Relaxed crystal structures

Mn2OF3 (Imma), relaxed in r2SCAN+U:
{"group": "Imma", "cell": {"a": 6.246, "b": 6.862, "c": 6.685}, "sites": [["Mn", "4c", 0.25, 0.25, 0.25], ["Mn", "4e", 0, 0.25, 0.7109], ["O", "4e", 0, 0.25, 0.4123], ["F", "4e", 0, 0.25, 0.0284], ["F", "8g", 0.25, 0.5436, 0.25]]}

Mn3O2F4 (P42/mnm), relaxed in r2SCAN+U:
{"group": "P4_2/mnm", "cell": {"a": 4.809, "c": 9.223}, "sites": [["Mn", "2a", 0, 0, 0], ["Mn", "4e", 0, 0, 0.3504], ["O", "4f", 0.3162, 0.3162, 0], ["F", "8j", 0.3139, 0.3139, 0.3127]]}

SrMnF6 (R-3), relaxed in r2SCAN+U:
{"group": "R-3", "cell": {"a": 5.235, "c": 14.668}, "sites": [["Sr", "3a", 0, 0, 0], ["Mn", "3b", 0, 0, 0.5], ["F", "18f", -0.0306, 0.2644, 0.5718]]}

SrMnF4 (I41/a), relaxed in r2SCAN+U:
{"group": "I4_1/a", "origin": 2, "cell": {"a": 5.546, "c": 11.447}, "sites": [["Sr", "4a", 0, 0.25, 0.125], ["Mn", "4b", 0, 0.25, 0.625], ["F", "16f", 0.1912, 0.004, 0.7203]]}
